Relaxed structures from a DFT study of C on Si's site near the interface of SiO2 on the polar faces of 4H-SiC

They can include metastable forms and reference structures, such as a clean host or a free molecule. Learned potentials proposed many of the starting structures, and made any amorphous part.

A periodic cell (C92H8O63Si119, charge +1, net moment 1 μB), relaxed in r2SCAN:
282
Lattice="11.0972 0 0 -0.4268 11.089 0 -0.8096 0.6209 25.9901" pbc="T T T"
C 4.054 4.637 0.506
C 4.929 1.634 0.65
C 3.167 7.627 0.628
C 7.957 1.042 0.736
C 0.964 5.3 0.719
C 6.154 6.864 0.7
C 8.272 9.03 0.7
C 10.845 0.115 0.762
C 1.881 2.384 0.756
C 10.007 3.051 0.782
C 7.026 3.889 0.777
C 9.181 6.066 0.804
C 0.181 8.292 0.801
C 5.3 9.816 0.784
C 2.314 10.561 0.759
Si 3.621 2.901 1.231
Si 2.748 5.859 1.17
Si 5.73 5.132 1.292
Si 7.847 7.328 1.349
Si 4.874 8.087 1.335
Si 1.893 8.82 1.345
Si 7.028 10.322 1.272
Si 1.454 0.663 1.376
Si 6.589 2.176 1.35
Si 0.597 3.579 1.38
Si 8.73 4.318 1.385
Si -0.23 6.593 1.433
Si 9.977 9.505 1.375
Si 4.029 11.044 1.362
Si 9.627 1.368 1.496
C 2.741 5.846 3.131
C 6.595 2.151 3.241
C 3.616 2.898 3.161
C 5.723 5.112 3.195
C 7.875 7.318 3.231
C 4.879 8.072 3.224
C 1.901 8.803 3.238
C 7.032 10.308 3.198
C 4.033 11.035 3.244
C 1.465 0.67 3.258
C 9.596 1.394 3.334
C 0.614 3.611 3.26
C 8.731 4.361 3.259
C -0.228 6.573 3.284
C 9.997 9.524 3.258
Si 5.304 3.388 3.842
Si 2.335 4.127 3.82
Si 4.441 6.342 3.826
Si 6.594 8.565 3.85
Si 6.168 0.429 3.866
Si 3.181 1.179 3.855
Si 0.206 1.898 3.919
Si 8.296 2.646 3.901
Si 10.438 4.848 3.889
Si 7.432 5.597 3.853
Si 1.482 7.072 3.864
Si 9.576 7.808 3.887
Si 3.604 9.306 3.87
Si 0.616 10.03 3.88
Si 8.722 10.756 3.9
C 5.31 3.38 5.742
C 2.339 4.125 5.732
C 7.435 5.598 5.743
C 4.442 6.342 5.73
C 6.174 0.416 5.76
C 3.184 1.171 5.758
C 0.2 1.9 5.793
C 8.3 2.657 5.794
C 10.438 4.852 5.766
C 1.464 7.068 5.774
C 9.581 7.813 5.766
C 6.605 8.549 5.764
C 3.607 9.298 5.766
C 0.621 10.032 5.773
C 8.723 10.764 5.781
Si 1.481 0.67 6.402
Si 9.578 1.409 6.39
Si 6.589 2.143 6.382
Si 3.61 2.892 6.385
Si 0.636 3.631 6.379
Si 8.732 4.401 6.402
Si 5.722 5.11 6.359
Si 2.748 5.843 6.386
Si -0.261 6.571 6.406
Si 7.893 7.3 6.398
Si 4.889 8.06 6.378
Si 1.901 8.793 6.395
Si 10.01 9.538 6.397
Si 7.021 10.272 6.402
Si 4.038 11.023 6.393
C 5.708 5.114 8.24
C 1.478 0.675 8.291
C 9.569 1.431 8.261
C 6.601 2.146 8.263
C 3.611 2.888 8.284
C 0.643 3.632 8.256
C 8.769 4.551 8.304
C 2.719 5.85 8.281
C -0.412 6.539 8.311
C 8.005 7.203 8.302
C 4.914 8.051 8.27
C 1.889 8.776 8.282
C 10.011 9.555 8.277
C 7.028 10.255 8.29
C 4.037 11.018 8.289
Si 7.004 3.902 8.845
C 9.163 6.122 8.839
Si 7.882 0.915 8.92
Si 4.888 1.659 8.944
Si 1.909 2.403 8.929
Si 10.039 3.16 8.862
Si 4.013 4.612 8.922
Si 0.997 5.35 8.921
Si 6.207 6.805 8.897
Si 3.192 7.559 8.921
Si 0.155 8.286 8.908
Si 8.327 9.009 8.91
Si 5.317 9.776 8.925
Si 2.324 10.517 8.92
Si -0.665 11.287 8.912
C 9.156 6.105 10.461
C 10.054 3.095 10.716
C 6.972 3.85 10.688
C 7.877 0.925 10.825
C 1.905 2.414 10.832
C 4.031 4.613 10.825
C 1.048 5.342 10.818
C 6.16 6.828 10.783
C 3.189 7.57 10.822
C 0.187 8.304 10.787
C 8.3 9.05 10.793
C 5.308 9.785 10.825
C 2.323 10.526 10.804
C -0.669 11.282 10.799
C 4.876 1.653 10.867
Si 8.724 4.377 11.05
Si -0.281 6.562 11.343
Si 7.888 7.293 11.336
Si 1.468 0.682 11.419
Si 5.762 5.097 11.397
Si 1.89 8.803 11.424
Si 10.01 9.553 11.404
Si 7.018 10.283 11.443
Si 9.584 1.432 11.46
Si 6.599 2.169 11.453
Si 3.597 2.907 11.51
Si 0.599 3.628 11.469
Si 2.757 5.848 11.462
Si 4.897 8.062 11.468
Si 4.018 11.001 11.485
C 8.747 4.377 12.782
C 7.911 7.27 13.241
C 1.475 0.684 13.272
C 5.813 5.085 13.271
C -0.302 6.54 13.252
C 1.874 8.8 13.296
C 10.016 9.57 13.267
C 7.021 10.284 13.326
C 9.582 1.463 13.43
C 6.62 2.185 13.379
C 0.563 3.633 13.413
C 2.778 5.863 13.363
C 4.919 8.056 13.403
C 4.019 10.984 13.403
C 3.582 2.925 13.468
Si 10.192 4.809 13.835
Si 7.634 5.452 13.782
Si 9.593 7.822 13.832
Si 8.355 2.903 13.853
Si 4.55 6.304 13.933
Si 1.403 7.075 13.883
Si 6.665 8.527 13.948
Si 0.615 10.052 13.897
Si 8.725 10.786 13.939
Si 6.169 0.434 13.97
Si 3.162 1.152 13.974
Si 0.223 1.882 14.005
Si 5.348 3.419 13.974
Si 3.554 9.219 14.041
Si 2.243 4.201 14.056
C 8.713 4.421 15.117
H 1.206 7.128 15.328
O 9.539 7.941 15.463
O 0.668 10.219 15.541
O 6.055 0.441 15.582
O 2.956 1.031 15.602
O 5.515 3.632 15.602
O 4.791 6.168 15.558
O 6.998 8.544 15.576
O 8.73 10.516 15.566
O 0.428 1.667 15.662
O 1.987 4.478 15.669
O 3.321 8.94 15.653
Si 8.489 8.999 16.128
Si 1.53 0.551 16.236
H 8.69 4.449 16.203
Si 5.185 4.92 16.533
H 10.404 1.761 17.122
Si 2.392 5.135 17.108
O 2.429 6.751 17.081
Si 3.072 8.245 17.118
Si 6.22 0.744 17.15
O 7.447 1.781 17.312
O 3.876 4.574 17.413
O 6.276 5.289 17.658
O 8.756 8.947 17.693
O 4.882 1.446 17.751
O 4.535 8.174 17.788
O 1.223 11.511 17.834
O 6.081 10.394 17.852
O 10.008 1.517 17.969
O 2.083 9.109 18.064
O 1.497 4.583 18.337
Si 8.598 2.152 18.388
O 8.723 3.775 18.505
Si 5.577 9.061 18.635
O 8.954 6.479 18.692
Si 8.391 7.982 18.936
Si 1.476 10.328 18.946
O 6.778 8.059 19.038
Si 4.558 2.214 19.149
O 2.996 2.604 19.281
Si 5.887 5.039 19.257
O 5.496 3.481 19.403
Si 8.707 5.075 19.477
O 0.059 10.023 19.649
Si 1.883 3.702 19.66
H 4.834 5.93 19.733
O 8.14 1.46 19.78
O 4.857 9.557 19.979
O 7.234 5.229 20.135
O 0.531 2.991 20.203
O 2.506 10.667 20.17
O 4.969 1.165 20.3
O 9.045 8.59 20.269
O 9.806 4.866 20.636
Si 4.059 10.764 20.672
Si 10.084 9.698 20.813
O 2.432 4.654 20.884
Si 8.659 1.171 21.277
Si -0.517 3.6 21.293
O 9.241 10.989 21.307
O 9.518 2.477 21.73
O 1.052 6.707 21.755
O -0.237 9.036 22.075
O 7.346 0.935 22.219
Si 1.646 5.253 22.175
O 4.516 10.664 22.226
O 0.403 4.225 22.499
Si 0.192 7.648 22.752
Si 5.617 11.522 23.066
O 9.963 6.803 23.199
O 2.523 5.516 23.514
O 5.215 1.566 23.839
O 8.823 4.466 24.103
O 1.135 7.925 24.05
O 4.109 3.703 24.231
O 9.76 2.035 24.318
O 5.078 5.991 24.316
O 3.933 8.184 24.271
O 6.68 8.243 24.285
O 2.39 10.122 24.339
O 8.706 10.377 24.335
O 6.153 10.651 24.309
O -0.004 11.238 24.337
O 2.613 1.591 24.374
Si 9.586 5.881 24.461
Si 3.674 5.18 24.604
Si 4.071 2.206 24.75
Si 5.318 7.515 24.818
Si 2.437 8.564 24.762
Si 7.312 9.673 24.832
Si 1.496 11.322 24.903
Si 9.628 11.628 24.883
Si 8.791 3.124 25.042
O 7.44 2.139 25.331
O -0.1 5.676 25.287
O 8.554 6.773 25.356
H 0.989 3.017 25.651
H 6.245 4.494 25.672
H -0.646 8.867 25.696
H 4.461 10.447 25.681

A periodic cell (C92H8O63Si119, charge -1, net moment 1 μB), relaxed in r2SCAN:
282
Lattice="11.0972 0 0 -0.4268 11.089 0 -0.8096 0.6209 25.9901" pbc="T T T"
C 4.057 4.638 0.503
C 4.933 1.635 0.647
C 3.169 7.631 0.632
C 7.959 1.048 0.744
C 0.971 5.303 0.731
C 6.158 6.864 0.7
C 8.275 9.031 0.702
C 10.848 0.115 0.763
C 1.887 2.386 0.755
C 10.009 3.058 0.78
C 7.028 3.894 0.78
C 9.181 6.07 0.813
C 0.181 8.293 0.805
C 5.303 9.817 0.789
C 2.315 10.564 0.763
Si 3.626 2.9 1.234
Si 2.756 5.857 1.179
Si 5.731 5.133 1.301
Si 4.879 8.085 1.344
Si 1.893 8.821 1.349
Si 7.033 10.321 1.285
Si 1.454 0.669 1.383
Si 6.591 2.18 1.357
Si 0.603 3.576 1.386
Si 8.734 4.32 1.387
Si -0.229 6.589 1.437
Si 7.851 7.325 1.354
Si 9.98 9.504 1.381
Si 4.033 11.046 1.366
Si 9.636 1.371 1.501
C 2.745 5.843 3.134
C 6.593 2.151 3.243
C 3.615 2.898 3.164
C 5.724 5.112 3.2
C 7.874 7.317 3.236
C 4.879 8.072 3.228
C 1.903 8.799 3.239
C 7.034 10.303 3.204
C 4.035 11.035 3.245
C 1.467 0.667 3.262
C 9.595 1.395 3.337
C 0.614 3.61 3.262
C 8.733 4.358 3.26
C -0.229 6.574 3.288
C 9.998 9.525 3.263
Si 5.307 3.384 3.84
Si 2.334 4.124 3.822
Si 4.442 6.34 3.824
Si 6.174 0.424 3.867
Si 3.182 1.175 3.857
Si 0.207 1.895 3.912
Si 8.296 2.639 3.904
Si 10.443 4.845 3.89
Si 7.435 5.593 3.856
Si 1.483 7.064 3.865
Si 9.578 7.804 3.887
Si 6.595 8.563 3.85
Si 3.607 9.303 3.872
Si 0.62 10.025 3.881
Si 8.722 10.757 3.9
C 5.309 3.371 5.744
C 2.339 4.115 5.735
C 7.436 5.59 5.746
C 4.442 6.333 5.733
C 6.173 0.408 5.763
C 3.184 1.162 5.762
C 0.2 1.891 5.792
C 8.3 2.65 5.797
C 10.437 4.844 5.768
C 1.464 7.06 5.776
C 9.58 7.805 5.769
C 6.605 8.539 5.768
C 3.606 9.288 5.768
C 0.621 10.022 5.776
C 8.724 10.756 5.783
Si 1.481 0.662 6.4
Si 9.577 1.402 6.388
Si 6.589 2.136 6.382
Si 3.61 2.884 6.383
Si 0.636 3.624 6.377
Si 8.731 4.393 6.403
Si 5.723 5.103 6.358
Si 2.746 5.836 6.385
Si -0.261 6.563 6.405
Si 7.891 7.293 6.398
Si 4.888 8.053 6.377
Si 1.9 8.786 6.393
Si 10.009 9.531 6.395
Si 7.019 10.265 6.401
Si 4.037 11.015 6.392
C 5.709 5.109 8.242
C 1.478 0.669 8.293
C 9.57 1.427 8.262
C 6.601 2.142 8.266
C 3.611 2.884 8.287
C 0.644 3.626 8.257
C 8.771 4.545 8.308
C 2.72 5.843 8.284
C -0.411 6.535 8.314
C 8.007 7.197 8.307
C 4.914 8.047 8.272
C 1.889 8.771 8.285
C 10.011 9.551 8.28
C 7.03 10.25 8.291
C 4.038 11.014 8.292
Si 7.005 3.9 8.842
C 9.159 6.121 8.838
Si 7.881 0.912 8.914
Si 4.888 1.657 8.94
Si 1.908 2.4 8.924
Si 10.039 3.159 8.857
Si 4.013 4.61 8.918
Si 0.995 5.346 8.913
Si 6.206 6.802 8.895
Si 3.192 7.554 8.916
Si 0.153 8.283 8.904
Si 8.326 9.006 8.907
Si 5.317 9.774 8.92
Si 2.323 10.513 8.915
Si -0.667 11.285 8.908
C 9.154 6.103 10.467
C 10.052 3.095 10.714
C 6.975 3.85 10.69
C 7.878 0.924 10.825
C 1.906 2.411 10.833
C 4.032 4.611 10.826
C 1.048 5.339 10.818
C 6.161 6.826 10.786
C 3.189 7.568 10.823
C 0.187 8.302 10.789
C 8.3 9.048 10.796
C 5.309 9.783 10.826
C 2.324 10.524 10.806
C -0.668 11.278 10.8
C 4.877 1.65 10.869
Si 8.731 4.37 11.049
Si -0.279 6.557 11.335
Si 7.891 7.288 11.33
Si 1.47 0.678 11.412
Si 9.589 1.429 11.447
Si 6.601 2.166 11.444
Si 5.765 5.092 11.392
Si 1.891 8.799 11.416
Si 10.012 9.548 11.396
Si 7.021 10.279 11.434
Si 3.599 2.902 11.5
Si 0.6 3.621 11.458
Si 2.759 5.843 11.452
Si 4.899 8.057 11.459
Si 4.02 10.997 11.476
C 8.743 4.377 12.784
C 7.909 7.269 13.244
C 1.475 0.678 13.273
C 5.811 5.082 13.274
C -0.303 6.537 13.251
C 1.874 8.796 13.295
C 10.015 9.567 13.267
C 7.02 10.282 13.326
C 9.581 1.461 13.428
C 6.62 2.183 13.379
C 0.562 3.629 13.413
C 2.775 5.858 13.362
C 4.916 8.053 13.405
C 4.019 10.981 13.402
C 3.581 2.921 13.468
Si 8.357 2.899 13.848
Si 10.193 4.805 13.83
Si 7.634 5.449 13.779
Si 9.593 7.817 13.823
Si 4.548 6.3 13.922
Si 1.403 7.069 13.874
Si 6.665 8.523 13.939
Si 0.616 10.046 13.89
Si 8.726 10.784 13.928
Si 6.17 0.431 13.959
Si 3.162 1.147 13.965
Si 0.222 1.878 13.993
Si 5.347 3.414 13.963
Si 2.244 4.195 14.045
Si 3.555 9.215 14.03
C 8.716 4.414 15.118
H 1.209 7.122 15.322
O 9.54 7.937 15.46
O 0.668 10.211 15.541
O 6.057 0.436 15.579
O 2.957 1.028 15.601
O 5.508 3.624 15.601
O 4.781 6.165 15.557
O 6.995 8.544 15.576
O 8.73 10.515 15.563
O 0.424 1.66 15.66
O 1.999 4.468 15.669
O 3.323 8.943 15.652
Si 8.489 8.996 16.114
Si 1.529 0.547 16.224
H 8.694 4.442 16.204
Si 5.184 4.916 16.52
Si 6.216 0.745 17.139
H 10.387 1.732 17.086
Si 2.398 5.131 17.099
O 2.431 6.749 17.088
Si 3.074 8.243 17.107
O 7.439 1.783 17.318
O 3.882 4.577 17.421
O 4.877 1.448 17.743
O 6.277 5.284 17.651
O 8.754 8.944 17.685
O 4.536 8.171 17.785
O 1.225 11.505 17.827
O 6.075 10.4 17.857
O 10.007 1.519 17.951
O 2.089 9.103 18.067
O 1.501 4.584 18.332
Si 8.6 2.148 18.383
O 8.724 3.77 18.511
Si 5.574 9.062 18.63
O 8.951 6.476 18.693
Si 8.391 7.984 18.927
Si 1.479 10.326 18.939
O 6.778 8.062 19.037
Si 4.555 2.212 19.141
Si 5.884 5.036 19.245
O 2.994 2.603 19.28
O 5.494 3.478 19.402
Si 8.704 5.072 19.479
O 0.063 10.019 19.645
Si 1.883 3.706 19.656
H 4.834 5.928 19.724
O 8.152 1.452 19.776
O 4.85 9.551 19.975
O 7.228 5.227 20.13
O 0.528 2.996 20.194
O 2.506 10.668 20.167
O 4.97 1.16 20.287
O 9.048 8.589 20.26
O 9.802 4.865 20.638
Si 4.06 10.762 20.672
Si 10.089 9.691 20.813
O 2.434 4.654 20.879
Si 8.662 1.165 21.279
Si -0.516 3.601 21.295
O 9.246 10.983 21.301
O 9.522 2.473 21.721
O 1.051 6.7 21.753
O -0.232 9.024 22.067
O 7.343 0.933 22.207
Si 1.653 5.251 22.181
O 4.523 10.664 22.22
O 0.411 4.218 22.492
Si 0.197 7.64 22.763
Si 5.617 11.526 23.074
O 9.967 6.799 23.202
O 2.533 5.511 23.509
O 5.206 1.573 23.821
O 1.149 7.924 24.043
O 8.841 4.464 24.092
O 4.113 3.705 24.222
O 9.754 2.034 24.314
O 5.076 5.999 24.306
O 3.935 8.193 24.272
O 6.672 8.255 24.276
O 2.382 10.125 24.333
O 8.703 10.383 24.327
O 6.158 10.658 24.308
O -0.004 11.245 24.335
O 2.616 1.591 24.368
Si 9.591 5.882 24.478
Si 3.679 5.179 24.617
Si 4.071 2.21 24.759
Si 5.318 7.519 24.828
Si 2.442 8.572 24.778
Si 7.314 9.676 24.843
Si 1.496 11.326 24.915
Si 9.628 11.631 24.894
Si 8.792 3.128 25.05
O 7.437 2.151 25.326
O -0.091 5.676 25.285
O 8.546 6.771 25.351
H 0.995 3.019 25.651
H 6.249 4.498 25.676
H -0.647 8.869 25.7
H 4.462 10.449 25.687

A periodic cell (C92H8O63Si119, charge -2), relaxed in r2SCAN:
282
Lattice="11.0972 0 0 -0.4268 11.089 0 -0.8096 0.6209 25.9901" pbc="T T T"
C 4.058 4.641 0.497
C 4.935 1.638 0.641
C 3.17 7.637 0.63
C 7.96 1.054 0.744
C 0.974 5.307 0.733
C 6.161 6.867 0.698
C 8.277 9.036 0.699
C 10.849 0.117 0.76
C 1.891 2.391 0.752
C 10.011 3.063 0.775
C 7.028 3.899 0.778
C 9.181 6.073 0.81
C 0.183 8.296 0.804
C 5.305 9.82 0.788
C 2.316 10.57 0.761
Si 3.631 2.904 1.235
Si 2.761 5.861 1.181
Si 5.729 5.135 1.304
Si 4.882 8.087 1.348
Si 1.893 8.826 1.348
Si 7.035 10.325 1.29
Si 1.454 0.675 1.385
Si 6.589 2.186 1.358
Si 0.605 3.577 1.388
Si 8.734 4.324 1.384
Si -0.229 6.593 1.439
Si 7.852 7.329 1.355
Si 9.981 9.508 1.382
Si 4.034 11.051 1.365
Si 9.64 1.374 1.501
C 2.746 5.843 3.133
C 6.591 2.151 3.24
C 3.614 2.898 3.165
C 5.723 5.113 3.2
C 7.874 7.317 3.235
C 4.879 8.073 3.228
C 1.903 8.799 3.237
C 7.034 10.302 3.203
C 4.036 11.037 3.243
C 1.468 0.666 3.262
C 9.594 1.396 3.336
C 0.614 3.611 3.26
C 8.733 4.358 3.257
C -0.23 6.576 3.286
C 9.997 9.527 3.263
Si 5.306 3.382 3.837
Si 2.331 4.123 3.824
Si 4.441 6.34 3.821
Si 6.175 0.422 3.867
Si 3.181 1.174 3.858
Si 0.206 1.894 3.908
Si 8.294 2.637 3.904
Si 10.443 4.844 3.889
Si 7.434 5.591 3.856
Si 1.483 7.062 3.866
Si 9.578 7.804 3.886
Si 6.593 8.562 3.85
Si 3.607 9.303 3.872
Si 0.62 10.024 3.881
Si 8.719 10.759 3.899
C 5.306 3.362 5.744
C 2.337 4.106 5.735
C 7.433 5.582 5.745
C 4.439 6.324 5.732
C 6.17 0.4 5.763
C 3.182 1.152 5.762
C 0.198 1.883 5.791
C 8.297 2.642 5.795
C 10.434 4.836 5.767
C 1.461 7.052 5.775
C 9.577 7.797 5.769
C 6.603 8.53 5.769
C 3.603 9.279 5.767
C 0.618 10.014 5.776
C 8.721 10.748 5.783
Si 1.48 0.655 6.4
Si 9.574 1.395 6.389
Si 6.587 2.129 6.383
Si 3.607 2.875 6.382
Si 0.634 3.618 6.377
Si 8.727 4.386 6.402
Si 5.721 5.095 6.358
Si 2.742 5.828 6.384
Si -0.262 6.556 6.405
Si 7.888 7.286 6.398
Si 4.886 8.045 6.378
Si 1.899 8.778 6.392
Si 10.007 9.524 6.394
Si 7.016 10.259 6.401
Si 4.034 11.005 6.392
C 5.709 5.106 8.243
C 1.477 0.666 8.293
C 9.569 1.425 8.264
C 6.6 2.138 8.269
C 3.611 2.881 8.288
C 0.643 3.622 8.258
C 8.77 4.542 8.31
C 2.719 5.84 8.284
C -0.413 6.532 8.315
C 8.007 7.193 8.309
C 4.912 8.044 8.274
C 1.888 8.767 8.286
C 10.01 9.549 8.28
C 7.029 10.245 8.292
C 4.036 11.011 8.293
Si 7.005 3.897 8.844
C 9.159 6.118 8.841
Si 7.881 0.909 8.914
Si 4.887 1.654 8.942
Si 1.908 2.397 8.924
Si 10.037 3.157 8.859
Si 4.013 4.609 8.919
Si 0.994 5.343 8.912
Si 6.205 6.8 8.896
Si 3.191 7.551 8.916
Si 0.153 8.282 8.904
Si 8.325 9.004 8.908
Si 5.316 9.771 8.919
Si 2.322 10.511 8.915
Si -0.668 11.283 8.908
C 9.154 6.103 10.471
C 10.051 3.099 10.717
C 6.978 3.852 10.694
C 7.879 0.925 10.828
C 1.909 2.413 10.833
C 4.033 4.613 10.826
C 1.049 5.34 10.819
C 6.163 6.826 10.789
C 3.189 7.569 10.825
C 0.189 8.304 10.789
C 8.301 9.051 10.796
C 5.31 9.783 10.827
C 2.324 10.526 10.808
C -0.667 11.277 10.799
C 4.879 1.65 10.868
Si 8.731 4.37 11.058
Si -0.28 6.559 11.336
Si 7.894 7.289 11.332
Si 1.47 0.679 11.412
Si 9.593 1.43 11.448
Si 6.6 2.169 11.445
Si 5.765 5.09 11.395
Si 1.892 8.8 11.415
Si 10.013 9.548 11.396
Si 7.023 10.279 11.434
Si 3.603 2.902 11.498
Si 0.599 3.619 11.46
Si 2.76 5.843 11.451
Si 4.9 8.056 11.459
Si 4.02 10.998 11.474
C 8.742 4.375 12.795
C -0.304 6.535 13.25
C 7.908 7.266 13.247
C 1.476 0.672 13.275
C 5.81 5.078 13.278
C 1.873 8.791 13.298
C 10.014 9.565 13.269
C 7.02 10.279 13.328
C 9.582 1.459 13.428
C 6.619 2.18 13.381
C 0.561 3.626 13.415
C 2.773 5.854 13.363
C 4.915 8.05 13.407
C 4.019 10.977 13.403
C 3.579 2.916 13.469
Si 10.196 4.804 13.839
Si 7.632 5.449 13.79
Si 9.593 7.814 13.817
Si 8.356 2.892 13.859
Si 4.546 6.296 13.918
Si 1.399 7.063 13.874
Si 6.664 8.519 13.937
Si 0.615 10.041 13.889
Si 8.725 10.784 13.926
Si 6.171 0.428 13.957
Si 3.162 1.144 13.962
Si 0.221 1.875 13.985
Si 5.346 3.41 13.957
Si 2.243 4.19 14.042
Si 3.555 9.212 14.026
C 8.717 4.408 15.128
H 1.206 7.115 15.322
O 9.54 7.935 15.459
O 0.669 10.205 15.544
O 6.053 0.433 15.58
O 2.958 1.023 15.601
O 5.499 3.616 15.602
O 4.77 6.16 15.559
O 6.993 8.543 15.579
O 8.73 10.514 15.564
O 0.422 1.654 15.66
O 2.013 4.457 15.673
O 3.324 8.942 15.655
Si 8.49 8.994 16.109
Si 1.528 0.543 16.218
H 8.696 4.437 16.214
Si 5.182 4.912 16.515
Si 6.211 0.745 17.136
H 10.382 1.724 17.07
Si 2.402 5.128 17.097
O 2.43 6.746 17.094
Si 3.073 8.24 17.103
O 7.432 1.784 17.323
O 3.887 4.58 17.432
O 6.278 5.279 17.648
O 4.872 1.449 17.743
O 8.753 8.944 17.682
O 4.535 8.168 17.787
O 1.225 11.503 17.825
O 10.005 1.522 17.94
O 6.069 10.403 17.862
O 2.091 9.099 18.07
O 1.502 4.582 18.33
Si 8.6 2.147 18.379
O 8.723 3.769 18.516
Si 5.572 9.061 18.629
O 8.949 6.477 18.695
Si 8.39 7.985 18.924
Si 1.479 10.325 18.935
O 6.777 8.064 19.038
Si 4.553 2.211 19.141
Si 5.881 5.034 19.24
O 2.992 2.601 19.284
O 5.491 3.477 19.406
Si 8.7 5.072 19.48
O 0.064 10.019 19.643
Si 1.882 3.707 19.655
H 4.833 5.928 19.72
O 8.158 1.448 19.773
O 4.848 9.547 19.976
O 7.224 5.227 20.128
O 0.525 2.999 20.192
O 2.506 10.668 20.165
O 4.97 1.158 20.285
O 9.047 8.591 20.257
O 9.799 4.867 20.64
Si 4.059 10.761 20.673
Si 10.091 9.691 20.812
O 2.433 4.655 20.877
Si 8.662 1.164 21.279
Si -0.517 3.603 21.295
O 9.248 10.984 21.299
O 9.521 2.473 21.716
O 1.05 6.7 21.749
O -0.229 9.023 22.062
O 7.34 0.934 22.2
Si 1.655 5.253 22.181
O 4.525 10.664 22.218
O 0.413 4.218 22.489
Si 0.2 7.64 22.765
Si 5.616 11.529 23.075
O 9.97 6.801 23.2
O 2.535 5.513 23.505
O 5.202 1.579 23.811
O 1.156 7.927 24.038
O 8.851 4.466 24.083
O 4.112 3.709 24.212
O 9.75 2.035 24.31
O 5.074 6.005 24.298
O 3.937 8.201 24.269
O 6.67 8.262 24.269
O 2.38 10.13 24.326
O 8.702 10.387 24.32
O 6.16 10.664 24.305
O -0.004 11.251 24.331
O 2.616 1.594 24.359
Si 9.593 5.885 24.479
Si 3.681 5.182 24.62
Si 4.069 2.215 24.759
Si 5.319 7.524 24.829
Si 2.444 8.579 24.782
Si 7.315 9.68 24.845
Si 1.496 11.331 24.916
Si 9.629 11.634 24.896
Si 8.791 3.133 25.05
O 7.433 2.162 25.32
O -0.088 5.685 25.283
O 8.545 6.775 25.345
H 0.998 3.025 25.648
H 6.251 4.502 25.673
H -0.647 8.872 25.699
H 4.463 10.453 25.686
